Relaxed point defects in Y4SeS3 (P63/mmc)

Each is one defect in a periodic cell, named by the atoms that it adds and removes. Nearby atoms may have rearranged, and its site needn't be the most stable one. Unless it was free, the lattice is the bulk crystal's, which may come from another functional.

One Y vacancy (S42Se14Y55), relaxed in r2SCAN:
111
Lattice="-1.9564 -10.1659 0 -7.8257 6.7773 0 3.9128 0 -26.3959" pbc="T T T"
Y -3.922 -4.502 -24.715
Y 0.005 -4.539 -24.706
Y -1.977 -1.126 -24.706
Y 1.971 -1.116 -24.705
Y -3.923 2.241 -24.714
Y 0.02 2.257 -24.714
S 1.966 -5.667 -23.194
S -1.961 -5.648 -23.207
S -3.934 -2.259 -23.193
S 0 -2.259 -23.219
S -1.954 1.132 -23.208
S 1.968 1.146 -23.194
S -3.91 4.514 -23.207
Y -0.003 -6.755 -21.688
Y -5.886 -3.402 -21.688
Y -1.909 -3.4 -21.673
Y 1.944 -3.344 -21.674
Y -3.891 -0.008 -21.689
Y -0.033 -0.033 -21.674
Y -1.956 3.388 -21.687
Se -3.909 -4.518 -19.807
Se 0.01 -4.519 -19.79
Se -5.869 -1.131 -19.814
Se -1.96 -1.139 -19.79
Se 1.951 -1.124 -19.79
Se -3.917 2.261 -19.807
Se 0 2.254 -19.807
Y 0.004 -6.785 -17.92
Y -5.867 -3.382 -17.92
Y -1.957 -3.394 -17.911
Y 1.96 -3.388 -17.909
Y -3.921 -0.001 -17.92
Y -0.005 0.002 -17.91
Y -1.958 3.388 -17.918
S 0 -9.04 -16.397
S -1.954 -5.653 -16.402
S -3.911 -2.259 -16.398
S 0 -2.26 -16.396
S -5.871 1.129 -16.397
S -1.961 1.128 -16.402
S -3.91 4.522 -16.401
Y -1.959 -7.908 -14.886
Y -3.911 -4.522 -14.886
Y -0.003 -4.52 -14.884
Y -5.869 -1.13 -14.887
Y -1.956 -1.128 -14.883
Y 1.959 -1.133 -14.883
Y -3.911 2.26 -14.887
S 0 -6.778 -13.2
S -5.869 -3.388 -13.199
S -1.956 -3.389 -13.198
S -3.914 0.001 -13.199
S 0 0 -13.198
S -5.87 3.388 -13.198
S -1.957 3.389 -13.198
Y -1.956 -5.647 -11.515
Y -7.827 -2.258 -11.516
Y -3.913 -2.258 -11.517
Y 0 -2.257 -11.515
Y -5.869 1.131 -11.516
Y -1.956 1.131 -11.515
Y -3.913 4.519 -11.515
S -1.956 -7.906 -10
S -3.912 -4.517 -10.001
S 0 -4.518 -10.001
S -5.87 -1.129 -10.002
S -1.957 -1.128 -10
S -3.913 2.26 -10.001
S -5.869 5.649 -10.002
Y -3.911 -6.776 -8.483
Y -5.868 -3.388 -8.484
Y -1.955 -3.387 -8.483
Y -7.825 0 -8.482
Y -3.913 0.001 -8.484
Y 0.001 0 -8.482
Y -5.87 3.389 -8.485
Se -5.87 -5.647 -6.6
Se -1.956 -5.644 -6.598
Se -7.824 -2.26 -6.597
Se -3.913 -2.258 -6.598
Se 0.001 -2.258 -6.599
Se -5.87 1.131 -6.599
Se -1.958 1.131 -6.598
Y -3.914 -6.774 -4.717
Y -5.863 -3.395 -4.717
Y -1.957 -3.38 -4.716
Y -7.825 -0.002 -4.716
Y -3.92 -0.004 -4.716
Y -0.003 -0.001 -4.716
Y -5.869 3.388 -4.714
S -1.957 -7.906 -3.187
S -7.835 -4.504 -3.196
S -3.902 -4.523 -3.185
S -5.879 -1.135 -3.185
S -1.957 -1.117 -3.185
S -7.834 2.245 -3.196
S -3.896 2.26 -3.196
Y -5.88 -5.643 -1.69
Y -3.913 -2.258 -1.683
Y -5.861 1.139 -1.69
Y -7.824 4.508 -1.69
Y -1.955 -5.673 -1.635
Y -7.849 -2.247 -1.635
Y -1.935 1.144 -1.636
S -3.955 -6.753 -0.015
S -5.868 -3.387 -0.001
S -1.959 -3.387 -0.001
S -7.784 0.023 -0.016
S -3.913 -0.002 -0.001
S -5.87 3.388 -0.006
S -7.826 6.73 -0.015
